Relaxed point defects in Al7BN8 (Cm)

Each is one defect in a periodic cell, named by the atoms that it adds and removes. Nearby atoms may have rearranged, and its site needn't be the most stable one. Unless it was free, the lattice is the bulk crystal's, which may come from another functional.

One B vacancy (Al42B5N48, charge -3), loosely relaxed in r2SCAN:
95
Lattice="9.7652 0 0.0056 4.8826 -9.1364 0.0028 -0.0178 0 -10.5572" pbc="T T T"
Al 4.898 -9.135 -10.545
Al 9.885 -9.135 -10.536
Al 4.999 -6.074 -10.534
Al 9.73 -6.107 -10.533
N 12.893 -6.075 -10.529
N 8.011 -3.059 -10.531
Al 9.882 -3.063 -10.529
Al 4.847 -3.029 -10.535
N 3.117 0 -10.541
Al 7.376 -7.591 -9.671
N 10.427 -7.602 -9.682
Al 12.271 -7.581 -9.651
Al 7.386 -1.555 -9.654
Al 2.493 -1.546 -9.674
N 5.542 -1.532 -9.685
N 5.482 -7.62 -9.646
Al 2.483 -4.591 -9.616
N 10.357 -4.606 -9.617
N 5.475 -4.531 -9.62
Al 7.366 -4.545 -9.614
N 10.364 -1.514 -9.643
N 8.108 -7.234 -8.086
N 3.225 -1.904 -8.089
Al 4.908 -7.599 -7.852
Al 9.857 -7.588 -7.885
Al 4.974 -1.548 -7.888
N 12.743 -7.456 -7.813
N 3.01 -4.786 -7.77
Al 4.916 -4.558 -7.839
Al 9.799 -4.579 -7.836
N 7.893 -4.352 -7.768
N 7.86 -1.682 -7.817
Al 9.791 -1.537 -7.849
N 5.234 -9.135 -7.027
N 5.531 -6.077 -6.995
N 10.604 -6.08 -6.99
B 12.209 -6.104 -7.024
Al 7.381 -6.03 -7.006
Al 2.498 -3.108 -7.009
N 5.722 -3.056 -6.993
N 10.414 -3.059 -6.993
B 7.325 -3.036 -7.026
N 5.524 -0.001 -6.99
Al 7.454 -0.002 -6.965
N 12.764 -6.1 -5.372
N 7.881 -3.036 -5.375
Al 4.982 -9.135 -5.263
Al 4.884 -6.1 -5.279
N 8.003 -6.083 -5.251
Al 9.886 -6.097 -5.259
N 3.122 -3.053 -5.254
Al 5.003 -3.038 -5.262
Al 9.767 -3.035 -5.276
Al 4.876 0 -5.228
N 7.962 0 -5.181
N 3.115 0.001 -4.879
Al 2.496 -4.554 -4.379
N 5.498 -4.591 -4.359
Al 7.379 -4.582 -4.376
N 10.38 -4.544 -4.356
N 5.486 -7.581 -4.339
Al 7.38 -7.574 -4.307
N 10.411 -7.599 -4.333
Al 12.263 -7.632 -4.34
Al 2.496 -1.561 -4.31
N 10.368 -1.553 -4.337
N 5.529 -1.536 -4.336
Al 7.381 -1.504 -4.342
Al 4.957 -7.618 -2.57
Al 9.822 -7.589 -2.582
Al 4.952 -4.557 -2.585
Al 9.833 -4.576 -2.581
Al 4.94 -1.545 -2.585
Al 9.843 -1.516 -2.568
N 12.808 -7.742 -2.487
N 7.908 -7.414 -2.462
N 7.922 -4.661 -2.542
N 3.041 -4.476 -2.545
N 3.026 -1.723 -2.466
N 7.929 -1.396 -2.489
N 5.558 -9.135 -1.719
N 10.581 -9.135 -1.746
N 5.693 -6.076 -1.735
B 7.356 -6.075 -1.707
N 10.423 -6.081 -1.703
Al 12.264 -6.09 -1.691
B 2.473 -3.061 -1.709
N 5.54 -3.053 -1.705
N 10.576 -3.058 -1.731
Al 7.381 -3.047 -1.692
Al 2.52 -0.001 -1.731
B 7.351 -0.001 -1.711
N 7.85 -6.046 -0.185
N 2.967 -3.091 -0.188
N 7.905 -0.001 -0.125

One B vacancy (Al42B5N48, charge -2, atomic moments summing to 0.7 μB), loosely relaxed in r2SCAN:
95
Lattice="9.7652 0 0.0056 4.8826 -9.1364 0.0028 -0.0178 0 -10.5572" pbc="T T T"
Al 5.003 -6.071 -10.538
Al 9.737 -6.105 -10.537
N 12.897 -6.084 -10.525
N 8.013 -3.053 -10.528
Al 9.885 -3.066 -10.534
Al 4.854 -3.033 -10.541
N 3.117 0 -10.542
Al 5.002 0.001 -10.536
Al 7.381 -7.588 -9.683
N 10.423 -7.601 -9.67
Al 12.269 -7.588 -9.655
Al 2.496 -1.547 -9.688
N 5.536 -1.536 -9.672
Al 7.383 -1.549 -9.659
N 5.485 -7.626 -9.65
Al 2.489 -4.596 -9.621
N 10.363 -4.605 -9.616
N 5.482 -4.532 -9.62
Al 7.372 -4.542 -9.617
N 10.367 -1.51 -9.646
N 8.068 -7.255 -8.071
N 3.18 -1.874 -8.069
Al 9.826 -7.583 -7.889
Al 4.924 -7.549 -7.878
Al 4.944 -1.551 -7.89
Al 9.8 -1.589 -7.875
N 12.769 -7.493 -7.8
N 3.02 -4.796 -7.774
Al 4.926 -4.55 -7.841
Al 9.807 -4.588 -7.838
N 7.901 -4.34 -7.769
N 7.879 -1.644 -7.804
N 10.353 -9.135 -6.99
N 5.537 -6.067 -6.986
N 10.613 -6.094 -6.994
B 12.219 -6.11 -7.011
Al 7.387 -6.013 -6.999
Al 2.501 -3.123 -7.001
N 10.417 -3.069 -6.983
N 5.727 -3.041 -6.998
B 7.333 -3.028 -7.016
N 0.383 -0.001 -7.017
Al 7.351 -0.001 -6.966
N 12.765 -6.107 -5.374
N 7.881 -3.028 -5.377
Al 4.885 -6.083 -5.271
Al 9.89 -6.105 -5.259
N 3.125 -3.059 -5.252
Al 9.765 -3.053 -5.267
Al 5.007 -3.031 -5.261
N 8.008 -6.076 -5.249
Al 0.123 0.001 -5.199
Al 4.838 0.001 -5.232
N 7.989 0 -5.225
N 3.058 0 -4.923
Al 2.502 -4.559 -4.373
N 5.504 -4.58 -4.357
Al 7.385 -4.576 -4.37
N 10.387 -4.555 -4.354
N 5.486 -7.567 -4.335
Al 7.38 -7.559 -4.303
N 10.407 -7.619 -4.34
Al 12.265 -7.638 -4.345
Al 2.496 -1.577 -4.305
N 10.368 -1.568 -4.332
N 5.524 -1.516 -4.342
Al 7.382 -1.498 -4.347
Al 4.956 -7.614 -2.564
Al 9.829 -7.593 -2.58
Al 4.954 -4.554 -2.583
Al 9.836 -4.581 -2.58
Al 4.945 -1.542 -2.581
Al 9.84 -1.521 -2.561
N 12.808 -7.747 -2.496
N 7.914 -7.419 -2.467
N 7.924 -4.662 -2.539
N 3.043 -4.476 -2.541
N 3.03 -1.718 -2.47
N 7.927 -1.391 -2.498
N 5.561 -9.135 -1.724
N 10.582 -9.135 -1.741
N 5.699 -6.074 -1.737
B 7.359 -6.074 -1.708
N 10.429 -6.085 -1.704
Al 12.269 -6.093 -1.69
B 2.476 -3.064 -1.71
N 10.581 -3.06 -1.732
N 5.546 -3.05 -1.707
Al 7.385 -3.045 -1.693
Al 2.523 0 -1.731
B 7.349 -0.001 -1.715
N 7.856 -6.045 -0.183
N 2.974 -3.092 -0.184
N 7.903 -0.001 -0.128
Al 0.029 0 -0.003

One interstitial Al atom (Al43B6N48, charge +3), loosely relaxed in r2SCAN:
97
Lattice="9.7652 0 0.0056 4.8826 -9.1364 0.0028 -0.0178 0 -10.5572" pbc="T T T"
Al 4.86 -3.064 -10.516
N 7.999 -3.045 -10.533
Al 9.865 -3.01 -10.545
N 3.16 -0.035 -10.547
Al 5.023 -0.031 -10.529
N 12.982 -6.057 -10.361
Al 7.489 -4.641 -9.825
Al 7.455 -7.673 -9.691
Al 12.254 -7.687 -9.701
N 5.581 -7.621 -9.677
N 10.274 -4.591 -9.652
Al 12.098 -4.511 -9.681
N 10.388 -7.593 -9.612
N 5.482 -4.611 -9.559
N 5.512 -1.571 -9.6
Al 7.381 -1.566 -9.624
Al 2.493 -1.487 -9.63
N 10.36 -1.481 -9.604
Al 4.033 -5.916 -8.424
N 13.094 -7.672 -8.018
N 7.865 -4.82 -8.006
Al 5.225 -7.874 -7.891
Al 9.729 -4.58 -7.872
N 7.917 -7.873 -7.804
Al 9.845 -7.623 -7.837
N 2.823 -4.734 -7.767
Al 6.045 -4.402 -7.797
Al 9.85 -1.58 -7.825
N 3.07 -1.442 -7.781
Al 4.96 -1.45 -7.845
N 7.941 -1.6 -7.712
N 5.497 -6.097 -7.11
N 10.487 -9.085 -6.979
Al 12.333 -9.015 -6.98
Al 7.438 -6.304 -6.98
N 10.386 -3.101 -6.988
Al 2.483 -3.034 -6.966
B 2.523 -0.109 -6.954
N 10.509 -6.058 -6.94
N 5.831 -2.851 -6.893
N 0.915 -0.136 -6.944
B 11.952 -5.725 -6.73
B 7.299 -2.514 -6.685
N 12.685 -6 -5.402
N 7.89 -2.925 -5.355
N 3.031 -0.002 -5.392
N 7.975 -6.073 -5.264
Al 4.849 -6.048 -5.322
Al 9.805 -9.107 -5.249
N 12.91 -9.065 -5.235
Al 9.834 -6.071 -5.172
N 3.118 -3.029 -5.246
Al 4.975 -2.992 -5.204
Al 9.792 -3.01 -5.245
Al 0.134 -0.001 -5.23
Al 7.378 -7.586 -4.366
N 5.488 -7.549 -4.414
N 5.492 -4.563 -4.402
Al 7.371 -4.562 -4.374
N 10.389 -7.606 -4.33
Al 12.251 -7.591 -4.33
Al 2.471 -4.472 -4.29
N 10.361 -4.516 -4.325
Al 2.514 -1.529 -4.342
N 5.507 -1.467 -4.312
N 10.403 -1.525 -4.33
Al 7.38 -1.391 -4.286
Al 4.967 -7.624 -2.624
Al 9.875 -7.605 -2.555
N 7.95 -7.494 -2.553
Al 4.973 -4.537 -2.606
Al 9.864 -1.5 -2.562
N 12.83 -7.704 -2.489
N 7.937 -4.683 -2.541
Al 9.851 -4.566 -2.545
N 3.061 -4.433 -2.479
N 3.051 -1.661 -2.504
Al 4.962 -1.531 -2.537
N 7.944 -1.374 -2.494
N 5.744 -6.085 -1.829
B 7.389 -6.126 -1.807
N 5.571 -9.111 -1.727
N 10.483 -6.084 -1.693
N 5.55 -3.06 -1.679
B 2.466 -3.016 -1.711
Al 7.389 -3.029 -1.714
N 10.606 -3.028 -1.717
Al 2.527 -0.002 -1.712
N 5.733 0 -1.714
B 7.359 -0.025 -1.703
Al 12.323 -6.074 -1.648
N 7.89 -6.158 -0.242
N 7.889 -0.035 -0.152
Al 5.186 -6.116 -0.105
N 2.979 -3.038 -0.094
Al 4.904 -9.134 -0.021
Al 9.781 -6.121 -0.02

One interstitial Al atom (Al43B6N48, charge +2, atomic moments summing to 0.5 μB), loosely relaxed in r2SCAN:
97
Lattice="9.7652 0 0.0056 4.8826 -9.1364 0.0028 -0.0178 0 -10.5572" pbc="T T T"
Al 4.884 -3.039 -10.542
Al 9.898 -3.008 -10.537
Al 5.039 -0.026 -10.541
N 12.958 -6.082 -10.341
Al 7.487 -4.617 -9.847
Al 12.271 -7.733 -9.746
N 5.654 -7.634 -9.744
Al 7.499 -7.649 -9.73
N 5.574 -4.537 -9.669
N 10.406 -7.595 -9.613
N 10.316 -4.576 -9.634
Al 2.403 -4.508 -9.639
N 5.529 -1.553 -9.607
Al 7.398 -1.57 -9.635
Al 2.508 -1.477 -9.625
N 10.375 -1.47 -9.597
N 13.201 -7.954 -8.141
Al 5.332 -7.912 -7.981
Al 3.711 -6.144 -8.013
N 7.819 -4.799 -8.01
Al 9.703 -4.561 -7.865
Al 5.922 -4.442 -7.879
Al 4.966 -1.456 -7.851
N 7.901 -7.852 -7.811
Al 9.848 -7.604 -7.835
N 2.844 -4.606 -7.767
Al 9.833 -1.567 -7.824
N 3.078 -1.416 -7.774
N 7.923 -1.665 -7.718
N 5.431 -6.134 -7.116
N 10.485 -9.083 -6.985
Al 12.331 -9.087 -6.992
Al 7.421 -6.276 -6.984
N 10.366 -3.08 -6.981
B 2.529 -0.107 -6.952
N 10.437 -6.026 -6.929
Al 2.461 -2.998 -6.947
N 5.798 -2.895 -6.911
N 0.935 -0.141 -6.938
B 11.923 -5.727 -6.714
B 7.276 -2.59 -6.712
N 7.917 -9.126 -5.384
N 7.871 -2.945 -5.36
Al 9.804 -9.097 -5.255
Al 4.84 -6.053 -5.283
N 7.945 -6.07 -5.258
N 12.688 -5.98 -5.323
Al 5.016 -9.124 -5.235
N 12.906 -9.064 -5.248
Al 9.812 -6.051 -5.174
N 3.107 -3.013 -5.228
Al 4.963 -2.998 -5.211
Al 9.778 -3.007 -5.245
N 5.49 -7.551 -4.392
Al 7.374 -7.582 -4.358
N 5.485 -4.561 -4.387
Al 7.358 -4.56 -4.366
N 10.382 -7.594 -4.336
Al 12.252 -7.579 -4.334
Al 2.464 -4.463 -4.273
N 10.348 -4.505 -4.315
Al 2.509 -1.515 -4.338
N 5.509 -1.462 -4.335
N 10.398 -1.518 -4.337
Al 7.381 -1.398 -4.311
Al 4.976 -7.613 -2.597
Al 9.874 -7.59 -2.558
Al 4.981 -4.533 -2.583
Al 4.965 -1.515 -2.56
Al 9.865 -1.501 -2.569
N 12.835 -7.702 -2.494
N 7.948 -7.487 -2.547
N 7.933 -4.678 -2.54
Al 9.849 -4.559 -2.537
N 3.068 -4.413 -2.454
N 3.058 -1.648 -2.509
N 7.949 -1.375 -2.526
N 5.733 -6.076 -1.779
B 7.391 -6.113 -1.778
N 5.579 -9.122 -1.738
Al 7.415 -9.135 -1.709
N 10.622 -9.127 -1.73
N 10.494 -6.075 -1.697
B 2.481 -3.018 -1.701
N 5.563 -3.028 -1.706
Al 7.401 -3.017 -1.723
N 10.617 -3.023 -1.715
B 7.372 -0.027 -1.729
Al 12.33 -6.068 -1.643
N 7.949 -6.136 -0.246
N 7.899 -0.057 -0.206
N 2.997 -3.029 -0.094
Al 4.918 -9.13 -0.029
Al 5.128 -6.085 -0.021
Al 9.824 -6.097 -0.008
N 8.057 -3.029 0.002
N 3.203 -0.035 0.002

One interstitial B atom (Al42B7N48, charge +3), loosely relaxed in r2SCAN:
97
Lattice="9.7652 0 0.0056 4.8826 -9.1364 0.0028 -0.0178 0 -10.5572" pbc="T T T"
Al 9.919 -9.13 -10.536
Al 9.899 -6.094 -10.534
Al 9.92 -3.056 -10.535
N 8.027 -6.094 -10.217
Al 7.331 -7.776 -9.707
N 10.486 -7.609 -9.655
Al 12.339 -7.586 -9.657
Al 2.574 -4.601 -9.661
N 10.485 -4.578 -9.655
Al 7.33 -4.412 -9.707
N 5.499 -7.663 -9.641
N 5.497 -4.525 -9.643
Al 2.47 -1.526 -9.648
N 5.475 -1.547 -9.615
Al 7.351 -1.529 -9.646
N 10.358 -1.501 -9.612
B 8.209 -6.095 -8.772
N 8.109 -7.344 -8.034
N 8.109 -4.842 -8.033
Al 9.987 -7.586 -7.885
Al 9.986 -4.599 -7.885
Al 9.8 -1.577 -7.854
Al 4.917 -1.473 -7.857
Al 4.989 -7.619 -7.846
N 12.854 -7.492 -7.79
N 3.089 -4.699 -7.794
Al 4.989 -4.566 -7.848
N 7.871 -1.632 -7.739
N 2.987 -1.417 -7.741
N 10.406 -9.116 -6.993
Al 12.254 -9.068 -6.957
N 5.553 -6.093 -6.976
N 10.68 -6.092 -6.992
B 12.268 -6.093 -6.962
Al 2.489 -3.119 -6.965
N 10.408 -3.07 -6.992
N 5.722 -2.98 -6.978
N 0.839 -0.068 -6.979
Al 7.353 -6.093 -6.852
B 7.187 -2.63 -6.772
B 2.303 -0.421 -6.774
N 12.748 -6.094 -5.373
N 7.829 -2.975 -5.416
N 2.947 -0.075 -5.42
Al 4.86 -6.094 -5.259
Al 9.915 -6.093 -5.26
Al 9.753 -3.039 -5.278
Al 4.871 -0.011 -5.281
N 12.873 -9.125 -5.24
N 8.03 -6.093 -5.21
N 3.108 -3.062 -5.246
Al 4.965 -3.039 -5.219
Al 0.082 -0.009 -5.221
N 5.49 -7.599 -4.363
Al 7.352 -7.621 -4.41
N 10.349 -7.649 -4.361
N 5.49 -4.587 -4.365
Al 7.354 -4.565 -4.41
Al 2.472 -4.548 -4.356
N 10.35 -4.536 -4.361
Al 12.236 -7.639 -4.35
Al 2.465 -1.612 -4.313
N 10.358 -1.555 -4.346
N 5.475 -1.494 -4.347
Al 7.347 -1.439 -4.309
Al 4.926 -7.658 -2.591
Al 9.841 -7.596 -2.581
N 7.89 -7.455 -2.56
N 7.892 -4.732 -2.559
Al 9.842 -4.59 -2.582
Al 4.929 -4.529 -2.592
Al 4.947 -1.526 -2.566
Al 9.831 -1.522 -2.564
N 12.79 -7.747 -2.517
N 3.028 -4.443 -2.523
N 3.034 -1.654 -2.515
N 7.919 -1.401 -2.512
B 7.223 -6.094 -2.19
N 5.753 -6.094 -1.803
N 10.584 -9.129 -1.739
B 12.215 -9.131 -1.715
N 10.426 -6.093 -1.719
Al 12.278 -6.094 -1.7
B 2.45 -3.059 -1.722
N 10.584 -3.054 -1.739
N 5.543 -3.045 -1.714
Al 7.373 -3.035 -1.713
N 0.663 -0.004 -1.716
Al 2.493 -0.017 -1.717
N 2.994 -3.04 -0.13
N 7.876 -0.013 -0.125
Al 5.073 -6.095 -0.001
N 12.977 -6.093 0.003
Al 4.87 -3.02 -0.008
N 8.051 -3.001 0.004
N 3.166 -0.051 0.001
Al 9.752 -0.029 -0.007

One interstitial B atom (Al42B7N48, charge +2, atomic moments summing to 0.5 μB), loosely relaxed in r2SCAN:
97
Lattice="9.7652 0 0.0056 4.8826 -9.1364 0.0028 -0.0178 0 -10.5572" pbc="T T T"
Al 9.915 -9.131 -10.535
Al 9.878 -6.094 -10.467
Al 9.915 -3.054 -10.535
N 8.023 -3.021 -10.547
N 3.142 -0.031 -10.547
N 8.005 -6.094 -10.246
Al 7.332 -7.736 -9.68
N 10.522 -7.643 -9.669
Al 12.356 -7.591 -9.659
Al 2.59 -4.594 -9.662
Al 7.332 -4.452 -9.68
N 10.521 -4.544 -9.67
Al 2.467 -1.513 -9.651
N 5.491 -7.664 -9.642
N 5.49 -4.523 -9.644
N 5.472 -1.55 -9.617
Al 7.349 -1.54 -9.65
N 10.354 -1.499 -9.614
B 8.399 -6.095 -8.757
N 8.069 -7.396 -8
N 8.068 -4.795 -8
Al 9.951 -7.536 -7.915
Al 9.949 -4.651 -7.916
Al 9.798 -1.597 -7.854
Al 4.914 -1.454 -7.857
Al 4.998 -7.621 -7.845
N 12.868 -7.495 -7.788
N 3.101 -4.697 -7.79
Al 4.997 -4.564 -7.847
N 7.868 -1.628 -7.745
N 2.984 -1.421 -7.746
N 10.401 -9.089 -7.004
Al 12.243 -9.061 -6.963
N 5.544 -6.092 -6.972
N 10.708 -6.093 -6.964
B 12.276 -6.093 -6.954
Al 2.477 -3.126 -6.97
N 10.4 -3.099 -7.004
N 5.71 -2.97 -6.978
N 0.826 -0.081 -6.979
Al 7.347 -6.095 -6.896
B 7.188 -2.644 -6.787
B 2.303 -0.405 -6.789
N 12.76 -6.093 -5.359
N 7.826 -2.975 -5.419
N 2.943 -0.075 -5.42
Al 9.75 -9.133 -5.29
Al 4.865 -6.095 -5.258
Al 9.907 -6.094 -5.262
Al 9.751 -3.051 -5.29
N 12.864 -9.122 -5.238
N 8.019 -6.09 -5.231
N 3.101 -3.066 -5.246
Al 4.96 -3.036 -5.225
Al 0.075 -0.013 -5.227
N 5.492 -7.605 -4.366
Al 7.357 -7.616 -4.42
N 5.491 -4.582 -4.369
Al 7.357 -4.567 -4.416
N 10.346 -4.541 -4.351
N 10.353 -1.56 -4.352
N 5.47 -1.487 -4.355
N 10.346 -7.645 -4.349
Al 12.232 -7.633 -4.344
Al 2.468 -4.553 -4.349
Al 2.461 -1.61 -4.321
Al 7.344 -1.444 -4.315
Al 4.922 -7.655 -2.595
Al 9.841 -7.588 -2.565
N 7.889 -7.457 -2.565
N 7.89 -4.734 -2.562
Al 9.841 -4.596 -2.567
Al 4.925 -4.532 -2.597
Al 4.946 -1.526 -2.573
Al 9.828 -1.524 -2.571
N 12.787 -7.75 -2.511
N 3.025 -4.439 -2.517
N 3.033 -1.646 -2.52
N 7.917 -1.405 -2.515
B 7.227 -6.097 -2.174
N 5.746 -6.094 -1.811
N 10.419 -6.091 -1.687
Al 12.267 -6.093 -1.69
B 2.451 -3.047 -1.716
N 5.543 -3.047 -1.722
Al 7.374 -3.045 -1.709
N 10.581 -3.047 -1.741
N 0.661 -0.003 -1.726
Al 2.493 -0.008 -1.708
N 5.698 0 -1.744
B 7.334 -0.003 -1.711
N 3.008 -3.026 -0.137
N 7.891 -0.025 -0.131
Al 5.086 -6.094 0
N 12.989 -6.092 0
Al 4.88 -3.023 -0.01
Al 9.764 -0.026 -0.009

N in place of one Al atom (Al41B6N49, charge +2), loosely relaxed in r2SCAN:
96
Lattice="9.7652 0 0.0056 4.8826 -9.1364 0.0028 -0.0178 0 -10.5572" pbc="T T T"
N 8 -9.125 -10.509
Al 4.99 -6.096 -10.457
Al 9.741 -6.106 -10.527
N 12.9 -6.107 -10.498
Al 4.851 -3.06 -10.545
N 8.002 -3.085 -10.541
Al 5.002 -0.006 -10.53
Al 12.29 -7.665 -9.787
Al 7.339 -1.606 -9.676
N 10.44 -7.598 -9.604
Al 2.462 -4.613 -9.616
Al 7.348 -4.554 -9.619
N 10.357 -4.606 -9.617
N 5.459 -4.549 -9.596
N 5.474 -1.555 -9.639
Al 2.491 -1.49 -9.646
N 10.37 -1.536 -9.649
Al 7.409 -7.676 -9.548
N 5.448 -7.772 -9.405
N 4.802 -8.103 -8.15
N 13.259 -8.069 -8.147
Al 9.8 -4.506 -7.855
Al 9.755 -1.596 -7.927
Al 5.015 -1.504 -7.855
N 8.022 -7.733 -7.755
Al 9.936 -7.569 -7.831
Al 4.952 -4.611 -7.809
N 7.909 -4.461 -7.78
N 7.88 -1.756 -7.823
N 3.075 -1.314 -7.782
N 2.991 -4.644 -7.72
N 5.46 -8.989 -7.255
B 7.674 -9.074 -7.023
N 10.507 -9.096 -7
N 5.535 -6.094 -6.99
Al 7.335 -6.103 -6.958
N 10.637 -5.996 -6.961
B 7.316 -3.094 -6.998
N 5.687 -3.046 -6.998
N 10.428 -2.991 -6.985
Al 7.443 -0.154 -6.973
Al 2.501 -2.933 -6.943
B 12.089 -5.626 -6.74
N 7.881 -9.096 -5.456
N 12.714 -5.995 -5.402
N 7.852 -3.037 -5.39
Al 9.811 -9.108 -5.267
N 12.877 -9.099 -5.254
Al 4.965 -9.048 -5.312
Al 4.886 -6.061 -5.314
Al 9.745 -3.003 -5.265
N 8.014 -6.069 -5.243
Al 9.863 -6.049 -5.201
N 3.133 -3.001 -5.231
Al 5.014 -3.038 -5.234
N 5.482 -7.559 -4.371
Al 12.237 -7.604 -4.366
Al 7.369 -7.547 -4.363
Al 7.356 -4.59 -4.35
Al 2.5 -1.505 -4.367
N 5.491 -1.474 -4.354
Al 7.37 -1.483 -4.361
N 10.383 -1.462 -4.419
N 10.37 -7.604 -4.348
N 5.477 -4.586 -4.324
Al 2.489 -4.456 -4.293
N 10.374 -4.494 -4.335
Al 4.944 -7.615 -2.582
Al 9.837 -7.596 -2.563
Al 9.82 -4.578 -2.561
Al 4.948 -1.534 -2.573
Al 9.847 -1.491 -2.613
N 12.799 -7.721 -2.532
N 7.917 -7.487 -2.514
N 7.905 -4.718 -2.498
Al 4.961 -4.565 -2.542
N 3.04 -4.428 -2.479
N 3.03 -1.632 -2.514
N 7.926 -1.405 -2.541
B 7.332 -0.036 -1.755
N 5.548 -9.119 -1.71
Al 7.39 -9.123 -1.691
N 10.583 -9.135 -1.733
N 5.696 -6.122 -1.664
B 7.326 -6.114 -1.703
N 10.418 -6.086 -1.684
Al 12.263 -6.082 -1.692
Al 7.375 -3.058 -1.708
B 2.444 -3.041 -1.713
N 5.536 -3.041 -1.698
N 10.583 -3.03 -1.749
N 7.869 -0.069 -0.197
N 7.836 -6.14 -0.057
N 2.971 -3.057 -0.087
Al 9.895 -3.079 0
Al 9.74 -0.106 -0.039

N in place of one Al atom (Al41B6N49, charge +4), loosely relaxed in r2SCAN:
96
Lattice="9.7652 0 0.0056 4.8826 -9.1364 0.0028 -0.0178 0 -10.5572" pbc="T T T"
Al 9.923 -9.07 -10.507
N 7.841 -8.805 -10.454
N 12.951 -6.121 -10.531
N 7.976 -3.145 -10.525
Al 9.858 -3.088 -10.525
Al 9.804 -6.172 -10.448
N 7.222 -7.608 -10.061
N 7.844 -6.477 -10.087
N 5.849 -7.636 -9.786
Al 7.35 -1.583 -9.664
N 5.43 -1.521 -9.674
N 10.34 -1.51 -9.652
Al 12.296 -7.617 -9.627
Al 2.492 -4.621 -9.625
N 10.36 -4.628 -9.619
N 5.475 -4.54 -9.65
Al 2.424 -1.472 -9.621
N 10.424 -7.618 -9.543
Al 7.318 -4.537 -9.5
Al 5.055 -7.637 -7.852
N 12.943 -7.575 -7.872
Al 4.942 -4.588 -7.856
Al 9.797 -1.591 -7.875
Al 4.978 -1.518 -7.868
Al 9.946 -7.661 -7.76
N 3.036 -4.7 -7.782
Al 9.849 -4.573 -7.831
N 7.91 -1.712 -7.83
N 3.036 -1.414 -7.834
N 7.94 -4.459 -7.75
N 8.056 -7.916 -7.194
B 2.403 -0.154 -7.101
N 0.835 -0.065 -7.068
N 5.588 -6.108 -7.036
N 10.632 -6.088 -6.988
B 12.232 -6.003 -6.954
N 5.7 -3.057 -7.032
N 10.428 -3.056 -6.984
Al 2.491 -3.047 -6.977
B 7.335 -3.028 -6.994
N 5.653 -0.054 -7.009
Al 7.47 -0.041 -7.016
Al 7.407 -6.063 -6.91
N 8.012 -8.762 -5.779
N 12.764 -6.077 -5.417
N 7.856 -2.987 -5.4
Al 9.868 -9.097 -5.321
N 12.922 -9.131 -5.26
Al 4.888 -6.078 -5.316
Al 5.014 -3.012 -5.278
Al 9.755 -3.038 -5.278
Al 0.135 -0.005 -5.288
Al 9.905 -6.052 -5.239
N 8.04 -5.979 -5.215
N 3.135 -3.026 -5.244
Al 7.368 -7.489 -4.467
N 5.514 -7.587 -4.406
N 10.389 -7.608 -4.359
Al 12.267 -7.636 -4.395
Al 2.496 -4.561 -4.372
N 5.473 -4.57 -4.384
Al 7.348 -4.508 -4.416
N 5.457 -1.459 -4.357
Al 7.357 -1.459 -4.369
N 10.392 -4.517 -4.33
N 10.408 -1.525 -4.343
Al 2.427 -1.797 -4.145
Al 4.905 -7.635 -2.647
Al 9.854 -7.575 -2.597
N 7.892 -7.411 -2.596
N 7.883 -4.724 -2.551
Al 9.836 -4.59 -2.566
Al 4.909 -4.499 -2.622
Al 4.978 -1.491 -2.565
Al 9.792 -1.512 -2.57
N 12.778 -7.73 -2.532
N 3.001 -4.425 -2.496
N 7.889 -1.404 -2.513
N 3.063 -1.556 -2.433
B 7.205 -6.057 -2.241
N 5.521 -9.113 -1.753
Al 7.327 -9.042 -1.786
N 5.739 -6.077 -1.838
N 10.561 -9.093 -1.714
B 12.221 -9.124 -1.722
Al 12.242 -6.101 -1.684
Al 7.345 -3.064 -1.693
N 5.517 -3.033 -1.726
N 10.564 -3.043 -1.724
N 10.374 -6.095 -1.64
B 2.404 -3.096 -1.642
Al 5.063 -6.029 -0.061
N 2.95 -3.014 -0.111
Al 9.772 -0.064 -0.052
N 7.889 -0.013 -0.136
Al 4.857 -3.03 -0.015
